Relaxed crystal structures

InTaF3 (Cmcm), relaxed in r2SCAN:
{"group": "Cmcm", "cell": {"a": 8.774, "b": 13.645, "c": 3.035}, "sites": [["In", "4c", 0, 0.1162, 0.25], ["Ta", "4c", 0, 0.5881, 0.25], ["F", "4c", 0, 0.2986, 0.25], ["F", "8g", 0.2155, 0.6215, 0.25]]}

InTaF3 (R-3), relaxed in r2SCAN:
{"group": "R-3", "cell": {"a": 11.123, "c": 14.535}, "sites": [["Ta", "18f", 0.1193, 0.9627, 0.0767], ["F", "18f", 0.2517, 0.9128, 0.1529], ["F", "18f", 0.1664, 0.1266, 0.1676], ["F", "18f", 0.3002, 0.0889, -0.0002], ["In", "18f", 0.4269, 0.867, 0.061]]}

InTaF3 (Cmm2), relaxed in r2SCAN:
{"group": "Cmm2", "cell": {"a": 7.011, "b": 6.93, "c": 61.748}, "sites": [["Ta", "2a", 0, 0, 0], ["F", "4d", 0.2704, 0, 0.001], ["F", "4e", 0, 0.1892, 0.0227], ["F", "4e", 0, 0.1938, 0.9781], ["In", "2b", 0, 0.5, 0.0444], ["Ta", "2a", 0, 0, 0.0935], ["F", "4e", 0, 0.274, 0.0946], ["F", "4d", 0.1894, 0, 0.0716], ["F", "4d", 0.1879, 0, 0.1161], ["In", "2b", 0, 0.5, 0.1374], ["Ta", "2a", 0, 0, 0.1871], ["F", "4d", 0.2707, 0, 0.1882], ["F", "4e", 0, 0.1917, 0.1652], ["F", "4e", 0, 0.1901, 0.2097], ["In", "2b", 0, 0.5, 0.2316], ["Ta", "2a", 0, 0, 0.2807], ["F", "4e", 0, 0.274, 0.2818], ["F", "4d", 0.1894, 0, 0.2588], ["F", "4d", 0.1879, 0, 0.3033], ["In", "2b", 0, 0.5, 0.3246], ["Ta", "2a", 0, 0, 0.3743], ["F", "4d", 0.2707, 0, 0.3754], ["F", "4e", 0, 0.1916, 0.3524], ["F", "4e", 0, 0.1901, 0.397], ["In", "2b", 0, 0.5, 0.4188], ["Ta", "2a", 0, 0, 0.4679], ["F", "4e", 0, 0.274, 0.469], ["F", "4d", 0.1894, 0, 0.446], ["F", "4d", 0.1879, 0, 0.4906], ["In", "2b", 0, 0.5, 0.5118], ["Ta", "2a", 0, 0, 0.5615], ["F", "4d", 0.2707, 0, 0.5626], ["F", "4e", 0, 0.1916, 0.5396], ["F", "4e", 0, 0.1901, 0.5842], ["In", "2b", 0, 0.5, 0.6061], ["Ta", "2a", 0, 0, 0.6552], ["F", "4e", 0, 0.274, 0.6563], ["F", "4d", 0.189, 0, 0.6332], ["F", "4d", 0.1889, 0, 0.6777], ["In", "2b", 0, 0.5, 0.6992], ["In", "4c", 0.25, 0.25, 0.7379], ["In", "2a", 0, 0, 0.7722], ["In", "2b", 0, 0.5, 0.7713], ["Ta", "4c", 0.25, 0.25, 0.7997], ["Ta", "2a", 0, 0, 0.8224], ["Ta", "2b", 0, 0.5, 0.8222], ["Ta", "4c", 0.25, 0.25, 0.8483], ["Ta", "2a", 0, 0, 0.871], ["Ta", "2b", 0, 0.5, 0.8716], ["In", "4c", 0.25, 0.25, 0.899], ["In", "2a", 0, 0, 0.9324], ["In", "2b", 0, 0.5, 0.9437]]}

InTaF3 (P1), relaxed in r2SCAN:
{"group": "P1", "cell": {"a": 4.924, "b": 4.928, "c": 58.29, "alpha": 93.75, "beta": 94.47, "gamma": 95.47}, "sites": [["Ta", "1a", 0, 0, 0], ["F", "1a", 0.3312, 0.2137, 0.9959], ["F", "1a", 0.6721, 0.7936, 0.0066], ["F", "1a", 0.1796, 0.8723, 0.0269], ["F", "1a", 0.8233, 0.1315, 0.9731], ["F", "1a", 0.9054, 0.3054, 0.0187], ["F", "1a", 0.0914, 0.7024, 0.9805], ["In", "1a", 0.506, 0.492, 0.0423], ["Ta", "1a", -0.0137, -0.0414, 0.0909], ["F", "1a", 0.3153, 0.1694, 0.0856], ["F", "1a", 0.6583, 0.7548, 0.0983], ["F", "1a", 0.1682, 0.8466, 0.1185], ["F", "1a", 0.7989, 0.0639, 0.0636], ["F", "1a", 0.8913, 0.27, 0.1089], ["F", "1a", 0.081, 0.649, 0.0733], ["In", "1a", 0.4876, 0.4563, 0.1333], ["Ta", "1a", -0.0302, -0.0773, 0.1817], ["F", "1a", 0.2988, 0.1337, 0.1764], ["F", "1a", 0.6417, 0.7185, 0.1891], ["F", "1a", 0.1515, 0.8105, 0.2093], ["F", "1a", 0.7821, 0.028, 0.1545], ["F", "1a", 0.8746, 0.2338, 0.1998], ["F", "1a", 0.0647, 0.6129, 0.1642], ["In", "1a", 0.4709, 0.4206, 0.2241], ["Ta", "1a", -0.0467, -0.1136, 0.2726], ["F", "1a", 0.2823, 0.0973, 0.2672], ["F", "1a", 0.6253, 0.6822, 0.2799], ["F", "1a", 0.135, 0.7742, 0.3002], ["F", "1a", 0.7655, -0.0084, 0.2453], ["F", "1a", 0.8581, 0.1975, 0.2906], ["F", "1a", 0.0482, 0.5766, 0.255], ["In", "1a", 0.4544, 0.3841, 0.315], ["Ta", "1a", -0.0631, -0.1502, 0.3634], ["F", "1a", 0.2658, 0.0607, 0.3581], ["F", "1a", 0.6088, 0.6455, 0.3708], ["F", "1a", 0.1186, 0.7375, 0.391], ["F", "1a", 0.7491, -0.045, 0.3362], ["F", "1a", 0.8417, 0.1609, 0.3815], ["F", "1a", 0.0318, 0.54, 0.3459], ["In", "1a", 0.4381, 0.3474, 0.4058], ["Ta", "1a", -0.0794, -0.1872, 0.4542], ["F", "1a", 0.2496, 0.0238, 0.4489], ["F", "1a", 0.5926, 0.6086, 0.4616], ["F", "1a", 0.1024, 0.7005, 0.4819], ["F", "1a", 0.7327, -0.082, 0.427], ["F", "1a", 0.8255, 0.1239, 0.4723], ["F", "1a", 0.0155, 0.5031, 0.4367], ["In", "1a", 0.4218, 0.3104, 0.4967], ["Ta", "1a", -0.0954, -0.2241, 0.5451], ["F", "1a", 0.2335, -0.0133, 0.5397], ["F", "1a", 0.5765, 0.5718, 0.5525], ["F", "1a", 0.0863, 0.6638, 0.5727], ["F", "1a", 0.7167, -0.119, 0.5178], ["F", "1a", 0.8095, 0.0871, 0.5631], ["F", "1a", -0.0006, 0.466, 0.5276], ["In", "1a", 0.4061, 0.2737, 0.5875], ["Ta", "1a", -0.1096, -0.2621, 0.6358], ["F", "1a", 0.2182, -0.0533, 0.6304], ["F", "1a", 0.5606, 0.5328, 0.6433], ["F", "1a", 0.0662, 0.6179, 0.6634], ["F", "1a", 0.6993, -0.1575, 0.6087], ["F", "1a", 0.7934, 0.0447, 0.6542], ["F", "1a", -0.0189, 0.4262, 0.6182], ["In", "1a", 0.4199, 0.2685, 0.6796], ["In", "1a", 0.5416, -0.1991, 0.7205], ["In", "1a", -0.0205, 0.3531, 0.7208], ["In", "1a", 0.079, -0.1123, 0.7565], ["In", "1a", 0.5353, 0.3488, 0.7563], ["Ta", "1a", 0.6026, -0.1185, 0.7858], ["Ta", "1a", 0.0729, 0.4078, 0.7859], ["Ta", "1a", 0.1171, -0.0797, 0.8104], ["Ta", "1a", 0.6084, 0.4117, 0.8104], ["Ta", "1a", 1.1321, 0.4513, 0.8378], ["Ta", "1a", 0.1872, 0.9904, 0.8632], ["Ta", "1a", 0.6486, 0.4337, 0.863], ["Ta", "1a", 0.6511, 0.9293, 0.8379], ["In", "1a", 1.1826, 0.5156, 0.8925], ["In", "1a", 0.7152, 0.957, 0.8928], ["In", "1a", 1.2792, 1.0634, 0.9277], ["In", "1a", 0.8077, 0.4933, 0.939]]}

InTaF3 (P-3), relaxed in r2SCAN:
{"group": "P-3", "cell": {"a": 8.138, "c": 10.006}, "sites": [["Ta", "6g", 0.2177, 0.1625, 0.1131], ["F", "6g", 0.4271, 0.3193, 0.2535], ["F", "6g", 0.1739, 0.9411, 0.2401], ["F", "6g", 0.4032, 0.1151, -0.0005], ["In", "6g", 0.4169, 0.2706, 0.4768]]}

InTaF3 (P-1), relaxed in r2SCAN:
{"group": "P-1", "cell": {"a": 5.05, "b": 5.364, "c": 65.652, "alpha": 90.46, "beta": 89.68, "gamma": 118.73}, "sites": [["In", "1a", 0, 0, 0], ["Ta", "2i", 0.2923, 0.6517, 0.0474], ["F", "2i", 0.6024, 0.6684, 0.0647], ["F", "2i", 0.2761, 0.9397, 0.0637], ["F", "2i", 0.0011, 0.369, 0.0649], ["F", "2i", -0.0178, 0.6351, 0.03], ["F", "2i", 0.3085, 0.3637, 0.031], ["F", "2i", 0.5835, 0.9344, 0.0298], ["In", "2i", 0.5846, 0.3034, 0.0947], ["Ta", "2i", -0.123, -0.0449, 0.1421], ["F", "2i", 0.187, -0.0284, 0.1595], ["F", "2i", 0.8608, 0.2431, 0.1584], ["F", "2i", 0.5858, 0.6723, 0.1596], ["F", "2i", 0.567, -0.0615, 0.1247], ["F", "2i", -0.1067, 0.6671, 0.1257], ["F", "2i", 0.1683, 0.2378, 0.1246], ["In", "2i", 0.1694, 0.6067, 0.1894], ["Ta", "2i", 0.4616, 0.2584, 0.2368], ["F", "2i", 0.7719, 0.2753, 0.2542], ["F", "2i", 0.4454, 0.5465, 0.2532], ["F", "2i", 0.1706, -0.0242, 0.2543], ["F", "2i", 0.1514, 0.2417, 0.2194], ["F", "2i", 0.4778, -0.0297, 0.2205], ["F", "2i", 0.7527, 0.5411, 0.2193], ["In", "2i", -0.2462, -0.09, 0.2842], ["Ta", "2i", 0.0461, 0.5606, 0.3316], ["F", "2i", 0.3535, 0.5734, 0.3491], ["F", "2i", 0.0308, 0.8495, 0.3479], ["F", "2i", -0.2485, 0.2787, 0.349], ["F", "2i", -0.262, 0.5457, 0.3141], ["F", "2i", 0.0613, 0.2719, 0.3153], ["F", "2i", 0.3395, 0.843, 0.3142], ["In", "2i", 0.3433, 0.2111, 0.3787], ["In", "2i", 0.3432, -0.0119, 0.4266], ["In", "2i", 0.0062, 0.3235, 0.4246], ["In", "2i", 0.6773, 0.6623, 0.4245], ["Ta", "2i", 0.0032, -0.0002, 0.4645], ["Ta", "2i", 0.6775, 0.3474, 0.4635], ["Ta", "2i", 0.3288, 0.6478, 0.4635], ["Ta", "2i", 0.1715, 0.3435, 0.5001], ["In", "1f", 0.5, 0, 0.5]]}

InTaF3 (P1), relaxed in r2SCAN:
{"group": "P1", "cell": {"a": 4.964, "b": 4.956, "c": 54.963, "alpha": 96.8, "beta": 95.05, "gamma": 95.2}, "sites": [["Ta", "1a", 0, 0, 0], ["F", "1a", 0.3261, 0.2019, 0.9926], ["F", "1a", 0.6783, 0.7989, 0.0066], ["F", "1a", 0.1972, 0.9135, 0.029], ["F", "1a", 0.8199, 0.1021, 0.9708], ["F", "1a", 0.9149, 0.3225, 0.019], ["F", "1a", 0.0976, 0.684, 0.9807], ["In", "1a", 0.4938, 0.5015, 0.0488], ["Ta", "1a", -0.0018, 0.0181, 0.0954], ["F", "1a", 0.3211, 0.217, 0.0878], ["F", "1a", 0.6751, 0.8165, 0.1022], ["F", "1a", 0.1921, 0.9317, 0.1245], ["F", "1a", 0.807, 0.1075, 0.0661], ["F", "1a", 0.9088, 0.3401, 0.1142], ["F", "1a", 0.0889, 0.6958, 0.0765], ["In", "1a", 0.4928, 0.5226, 0.1443], ["Ta", "1a", -0.0042, 0.0387, 0.1909], ["F", "1a", 0.3186, 0.2375, 0.1833], ["F", "1a", 0.6726, 0.837, 0.1977], ["F", "1a", 0.1895, 0.9522, 0.22], ["F", "1a", 0.8045, 0.1283, 0.1616], ["F", "1a", 0.9062, 0.3606, 0.2097], ["F", "1a", 0.0861, 0.7163, 0.1719], ["In", "1a", 0.4904, 0.5431, 0.2398], ["Ta", "1a", -0.0068, 0.0591, 0.2863], ["F", "1a", 0.316, 0.2579, 0.2788], ["F", "1a", 0.6699, 0.8575, 0.2932], ["F", "1a", 0.1867, 0.9725, 0.3155], ["F", "1a", 0.8019, 0.1487, 0.2571], ["F", "1a", 0.9036, 0.381, 0.3051], ["F", "1a", 0.0835, 0.7367, 0.2674], ["In", "1a", 0.4875, 0.5636, 0.3352], ["Ta", "1a", -0.0091, 0.0793, 0.3818], ["F", "1a", 0.3135, 0.2779, 0.3741], ["F", "1a", 0.6679, 0.8776, 0.3887], ["F", "1a", 0.1852, 0.9931, 0.4109], ["F", "1a", 0.7992, 0.1692, 0.3526], ["F", "1a", 0.9019, 0.4006, 0.4007], ["F", "1a", 0.081, 0.7566, 0.3629], ["In", "1a", 0.4819, 0.5838, 0.4308], ["Ta", "1a", -0.0067, 0.0911, 0.4775], ["F", "1a", 0.3127, 0.2955, 0.4702], ["F", "1a", 0.6753, 0.881, 0.4844], ["F", "1a", 0.1977, 0.9745, 0.5049], ["F", "1a", 0.7963, 0.1945, 0.4493], ["F", "1a", 0.9126, 0.3958, 0.499], ["F", "1a", 0.0773, 0.7745, 0.4571], ["In", "1a", 0.4384, 0.6495, 0.5311], ["Ta", "1a", 0.0312, 0.1909, 0.5816], ["F", "1a", 0.3729, 0.4083, 0.5886], ["F", "1a", 0.69, 0.9762, 0.5731], ["F", "1a", 0.1505, 0.9239, 0.6011], ["F", "1a", 1.163, -0.003, 0.5535], ["F", "1a", 0.9074, 0.376, 0.6104], ["F", "1a", -0.0886, 0.4491, 0.5611], ["In", "1a", 0.6066, 0.7407, 0.6299], ["F", "1a", 0.4595, 0.3938, 0.648], ["In", "1a", 0.1888, 0.1124, 0.6645], ["F", "1a", 0.6173, 0.084, 0.6929], ["F", "1a", 0.1544, 0.5352, 0.6929], ["Ta", "1a", 0.6797, 0.1231, 0.7286], ["Ta", "1a", 0.1845, 0.6119, 0.7287], ["Ta", "1a", 0.2123, 0.1542, 0.7549], ["Ta", "1a", 0.7115, 0.6566, 0.7549], ["Ta", "1a", 0.7446, 0.198, 0.7847], ["Ta", "1a", 0.2451, 0.697, 0.7847], ["Ta", "1a", 0.2729, 0.233, 0.8101], ["Ta", "1a", 0.7732, 0.7341, 0.8101], ["In", "1a", 0.8077, 0.2764, 0.8406], ["In", "1a", 0.3053, 0.7766, 0.8405], ["In", "1a", 0.3488, 0.3272, 0.875], ["In", "1a", 0.8373, 0.8208, 0.8744], ["In", "1a", 0.8912, 0.3665, 0.9122], ["In", "1a", 0.3701, 0.8796, 0.9125], ["In", "1a", 0.4362, 0.425, 0.9514]]}

InTaF3 (P-1), relaxed in r2SCAN:
{"group": "P-1", "cell": {"a": 5.291, "b": 5.159, "c": 52.801, "alpha": 94.35, "beta": 92.39, "gamma": 91.72}, "sites": [["In", "1a", 0, 0, 0], ["Ta", "2i", 0.4719, 0.4733, 0.0467], ["F", "2i", 0.7709, 0.6532, 0.0375], ["F", "2i", 0.1739, 0.2897, 0.0554], ["F", "2i", 0.6551, 0.3596, 0.0757], ["F", "2i", 0.2873, 0.5835, 0.0179], ["F", "2i", 0.3897, 0.7784, 0.0669], ["F", "2i", 0.5673, 0.1675, 0.0271], ["In", "2i", -0.0931, -0.0351, 0.0939], ["Ta", "2i", 0.404, 0.422, 0.1402], ["F", "2i", 0.7015, 0.6047, 0.1311], ["F", "2i", 0.1091, 0.2331, 0.149], ["F", "2i", 0.5876, 0.3159, 0.1697], ["F", "2i", 0.2206, 0.5175, 0.1109], ["F", "2i", 0.3143, 0.7272, 0.1598], ["F", "2i", 0.5131, 0.1153, 0.1214], ["In", "2i", -0.1592, -0.0833, 0.1872], ["Ta", "2i", 0.331, 0.3638, 0.2339], ["F", "2i", 0.6303, 0.5492, 0.226], ["F", "2i", 0.0317, 0.1679, 0.2408], ["F", "2i", 0.5034, 0.2391, 0.2631], ["F", "2i", 0.153, 0.4722, 0.2048], ["F", "2i", 0.2365, 0.6595, 0.2545], ["F", "2i", 0.4413, 0.0629, 0.2142], ["In", "2i", -0.2067, -0.1102, 0.281], ["Ta", "2i", 0.2605, 0.3771, 0.3269], ["F", "2i", 0.5292, 0.5607, 0.3132], ["F", "2i", -0.0148, 0.1907, 0.3414], ["F", "2i", 0.4235, 0.3982, 0.3598], ["F", "2i", 0.0605, 0.3427, 0.2956], ["F", "2i", 0.0884, 0.6898, 0.3353], ["F", "2i", 0.4163, 0.0623, 0.3167], ["In", "2i", 0.9498, 0.9361, 0.38], ["In", "2i", 0.4585, 0.9024, 0.4], ["In", "2i", 0.9593, 0.4363, 0.4175], ["In", "2i", 0.4741, 0.4329, 0.4487], ["Ta", "2i", 0.2211, 0.9336, 0.4508], ["Ta", "2i", 0.7293, 0.9421, 0.4514], ["Ta", "2i", 0.9852, 0.4728, 0.4734], ["Ta", "2i", 0.5105, 0.251, 0.5024], ["In", "1b", 0, 0, 0.5]]}

InTaF3 (P1), relaxed in r2SCAN:
{"group": "P1", "cell": {"a": 5.369, "b": 5.208, "c": 52.924, "alpha": 92.07, "beta": 93.24, "gamma": 90.19}, "sites": [["In", "1a", 0, 0, 0], ["Ta", "1a", 0.5024, 0.5362, 0.0466], ["F", "1a", 0.7889, 0.7106, 0.0356], ["F", "1a", 0.2162, 0.3613, 0.0573], ["F", "1a", 0.7011, 0.4141, 0.0748], ["F", "1a", 0.3048, 0.6587, 0.0183], ["F", "1a", 0.4217, 0.8344, 0.0661], ["F", "1a", 0.5847, 0.2383, 0.027], ["In", "1a", 0.0003, 0.074, 0.0944], ["Ta", "1a", 0.5035, 0.5698, 0.1411], ["F", "1a", 0.5887, 0.8559, 0.1219], ["F", "1a", 0.4184, 0.2826, 0.16], ["F", "1a", 0.7016, 0.7079, 0.1696], ["F", "1a", 0.3061, 0.4305, 0.1125], ["F", "1a", 0.2179, 0.7504, 0.152], ["F", "1a", 0.7893, 0.3887, 0.13], ["In", "1a", 0.0021, 0.0709, 0.1887], ["Ta", "1a", 0.502, 0.5996, 0.2354], ["F", "1a", 0.791, 0.7808, 0.2258], ["F", "1a", 0.2113, 0.4188, 0.2438], ["F", "1a", 0.6901, 0.462, 0.2635], ["F", "1a", 0.3109, 0.7387, 0.2074], ["F", "1a", 0.4219, 0.8895, 0.2563], ["F", "1a", 0.5913, 0.3118, 0.2147], ["In", "1a", -0.0052, 0.1179, 0.2829], ["Ta", "1a", 0.4703, 0.6006, 0.3278], ["F", "1a", 0.7124, 0.7831, 0.3112], ["F", "1a", 0.2158, 0.4142, 0.3444], ["F", "1a", 0.6446, 0.6374, 0.3601], ["F", "1a", 0.2619, 0.5437, 0.2974], ["F", "1a", 0.2887, 0.9077, 0.3342], ["F", "1a", 0.6439, 0.2931, 0.3203], ["In", "1a", 0.1837, 0.1693, 0.3828], ["In", "1a", 0.6933, 0.0784, 0.3985], ["In", "1a", 0.2023, 0.637, 0.4177], ["In", "1a", 0.716, 0.5857, 0.4411], ["Ta", "1a", 0.4619, 0.0922, 0.4506], ["Ta", "1a", -0.0189, 0.0942, 0.4509], ["Ta", "1a", 0.2363, 0.6052, 0.476], ["Ta", "1a", 0.7434, 0.3614, 0.4907], ["Ta", "1a", 0.7429, 0.8592, 0.4901], ["Ta", "1a", 0.2504, 0.1153, 0.5042], ["Ta", "1a", 0.5074, 0.6233, 0.5309], ["Ta", "1a", 0.0213, 0.6237, 0.5315], ["In", "1a", 0.7689, 0.1172, 0.5385], ["In", "1a", 0.2815, 0.1768, 0.5603], ["In", "1a", 0.2846, 0.7231, 0.589], ["In", "1a", 0.787, 0.4976, 0.5836], ["In", "1a", 0.7711, 1.0131, 0.6099], ["Ta", "1a", 0.4935, 0.3944, 0.669], ["F", "1a", 0.7761, 0.5643, 0.6576], ["F", "1a", 0.2137, 0.2064, 0.6793], ["F", "1a", 0.6927, 0.2709, 0.6972], ["F", "1a", 0.3055, 0.4826, 0.6392], ["F", "1a", 0.4051, 0.6904, 0.6877], ["F", "1a", 0.6006, 0.0877, 0.6498], ["In", "1a", -0.0078, -0.0638, 0.7165], ["Ta", "1a", 0.4916, 0.4371, 0.763], ["F", "1a", 0.573, 0.7217, 0.7435], ["F", "1a", 0.4086, 0.1512, 0.7823], ["F", "1a", 0.6902, 0.58, 0.7913], ["F", "1a", 0.2935, 0.2957, 0.7345], ["F", "1a", 0.206, 0.6176, 0.774], ["F", "1a", 0.7776, 0.2565, 0.752], ["In", "1a", -0.0055, -0.0668, 0.811], ["Ta", "1a", 0.4957, 0.4685, 0.8576], ["F", "1a", 0.7821, 0.6424, 0.8465], ["F", "1a", 0.2094, 0.2942, 0.8684], ["F", "1a", 0.6944, 0.3463, 0.8858], ["F", "1a", 0.2976, 0.5908, 0.8292], ["F", "1a", 0.4152, 0.7671, 0.877], ["F", "1a", 0.5769, 0.1704, 0.8379], ["In", "1a", -0.0056, 0.0065, 0.9054], ["Ta", "1a", 0.4992, 0.5034, 0.9521], ["F", "1a", 0.5822, 0.7887, 0.9327], ["F", "1a", 0.4173, 0.2176, 0.9714], ["F", "1a", 0.6985, 0.6448, 0.9804], ["F", "1a", 0.3008, 0.3618, 0.9237], ["F", "1a", 0.2137, 0.6841, 0.963], ["F", "1a", 0.7848, 0.3228, 0.9409]]}

InTaF3 (P1), relaxed in r2SCAN:
{"group": "P1", "cell": {"a": 4.984, "b": 4.945, "c": 57.393, "alpha": 90, "beta": 94.65, "gamma": 90.37}, "sites": [["Ta", "1a", 0, 0, 0], ["F", "1a", 0.3144, 0.2013, 0.9951], ["F", "1a", 0.6923, 0.7935, 0.0063], ["F", "1a", 0.1941, 0.8256, 0.026], ["F", "1a", 0.8111, 0.1795, 0.9741], ["F", "1a", 0.9044, 0.279, 0.0206], ["F", "1a", 0.0928, 0.728, 0.9782], ["In", "1a", 0.4891, 0.4544, 0.0447], ["Ta", "1a", -0.0217, -0.0123, 0.0911], ["F", "1a", 0.2899, 0.8036, 0.0829], ["F", "1a", 0.6684, 0.1719, 0.1001], ["F", "1a", 0.175, 0.1217, 0.119], ["F", "1a", 0.7825, 0.8546, 0.0634], ["F", "1a", 0.8846, 0.6789, 0.1087], ["F", "1a", 0.0731, 0.2979, 0.074], ["In", "1a", 0.4733, 0.5097, 0.1352], ["Ta", "1a", -0.0397, -0.0147, 0.1818], ["F", "1a", 0.2729, 0.1749, 0.174], ["F", "1a", 0.649, 0.7971, 0.1906], ["F", "1a", 0.1556, 0.8477, 0.2095], ["F", "1a", 0.7632, 0.1229, 0.1545], ["F", "1a", 0.8682, 0.2908, 0.1998], ["F", "1a", 0.0525, 0.68, 0.1642], ["In", "1a", 0.4563, 0.4645, 0.226], ["Ta", "1a", -0.0575, -0.006, 0.2726], ["F", "1a", 0.2535, 0.8071, 0.2647], ["F", "1a", 0.6329, 0.1796, 0.2815], ["F", "1a", 0.1393, 0.1316, 0.3003], ["F", "1a", 0.7442, 0.8562, 0.2452], ["F", "1a", 0.8491, 0.687, 0.2905], ["F", "1a", 0.0361, 0.3007, 0.255], ["In", "1a", 0.4379, 0.5185, 0.3168], ["Ta", "1a", -0.0751, -0.0064, 0.3634], ["F", "1a", 0.2376, 0.1829, 0.3556], ["F", "1a", 0.6135, 0.8055, 0.3722], ["F", "1a", 0.1201, 0.8563, 0.3911], ["F", "1a", 0.728, 0.1307, 0.3361], ["F", "1a", 0.8328, 0.2993, 0.3814], ["F", "1a", 0.0172, 0.688, 0.3458], ["In", "1a", 0.4208, 0.4731, 0.4075], ["Ta", "1a", -0.0931, 0.0025, 0.4542], ["F", "1a", 0.2179, 0.8156, 0.4463], ["F", "1a", 0.5974, 0.1882, 0.4631], ["F", "1a", 0.1037, 0.1401, 0.4819], ["F", "1a", 0.7086, 0.8647, 0.4268], ["F", "1a", 0.8135, 0.6956, 0.4721], ["F", "1a", 0.0006, 0.3092, 0.4366], ["In", "1a", 0.4023, 0.527, 0.4984], ["Ta", "1a", -0.1109, 0.0023, 0.545], ["F", "1a", 0.2017, 0.1916, 0.5372], ["F", "1a", 0.5776, 0.8142, 0.5538], ["F", "1a", 0.084, 0.8655, 0.5727], ["F", "1a", 0.6922, 0.1391, 0.5176], ["F", "1a", 0.7963, 0.3082, 0.5629], ["F", "1a", -0.0185, 0.6966, 0.5274], ["In", "1a", 0.3864, 0.482, 0.5891], ["Ta", "1a", -0.1304, 0.0122, 0.6357], ["F", "1a", 0.1801, 0.8241, 0.6281], ["F", "1a", 0.5566, 0.1961, 0.6445], ["F", "1a", 0.0562, 0.1535, 0.6636], ["F", "1a", 0.6704, 0.8752, 0.6083], ["F", "1a", 0.7697, 0.7053, 0.6534], ["F", "1a", -0.0386, 0.3183, 0.618], ["In", "1a", 0.413, 0.5077, 0.6818], ["In", "1a", 0.516, 1.056, 0.7218], ["In", "1a", -0.0232, 0.6462, 0.7214], ["In", "1a", 0.067, 0.1465, 0.7568], ["In", "1a", 0.535, 0.5815, 0.7567], ["Ta", "1a", 0.594, 1.0906, 0.7864], ["Ta", "1a", 0.0689, 0.6409, 0.7866], ["Ta", "1a", 0.1083, 1.124, 0.8112], ["Ta", "1a", 0.5996, 0.6067, 0.8111], ["Ta", "1a", 0.6354, 1.1042, 0.8386], ["Ta", "1a", 0.1257, 0.6268, 0.8386], ["Ta", "1a", 0.1695, 0.1563, 0.8643], ["Ta", "1a", 0.6407, 0.5754, 0.8642], ["In", "1a", 0.7025, 1.0685, 0.8938], ["In", "1a", 0.1686, 0.661, 0.8934], ["In", "1a", 0.286, 0.1885, 0.9277], ["In", "1a", 0.7995, 0.5482, 0.9404]]}

InTaF3 (P21/c), relaxed in r2SCAN:
{"group": "P2_1/c", "cell": {"a": 31.596, "b": 4.817, "c": 9.613, "beta": 96.98}, "sites": [["In", "4e", 0.0002, -0.0005, 0.1539], ["In", "4e", 0.2072, 0.2856, 0.3365], ["In", "4e", 0.4222, 0.2484, 0.72], ["In", "4e", 0.4227, 0.7476, 0.4673], ["Ta", "4e", 0.114, 0.7535, 1.0456], ["Ta", "4e", 0.303, 0.5673, 1.0534], ["Ta", "4e", 0.478, 0.2491, 0.492], ["Ta", "4e", 0.4783, 0.7483, 0.7405], ["F", "4e", 0.0709, 0.4802, 1.0282], ["F", "4e", 0.0827, 0.545, 0.3952], ["F", "4e", 0.0823, -0.0484, 0.1719], ["F", "4e", 0.1454, -0.0642, 0.4184], ["F", "4e", 0.1451, 0.5592, 0.1985], ["F", "4e", 0.1576, 0.4665, 0.5659], ["F", "4e", 0.2583, 0.3946, 0.1387], ["F", "4e", 0.2599, 0.754, 0.4288], ["F", "4e", 0.3048, -0.1374, 0.1813], ["F", "4e", 0.3018, 0.2353, 0.4272], ["F", "4e", 0.3473, 0.3775, 0.1734], ["F", "4e", 0.3479, 0.762, 0.4625]]}
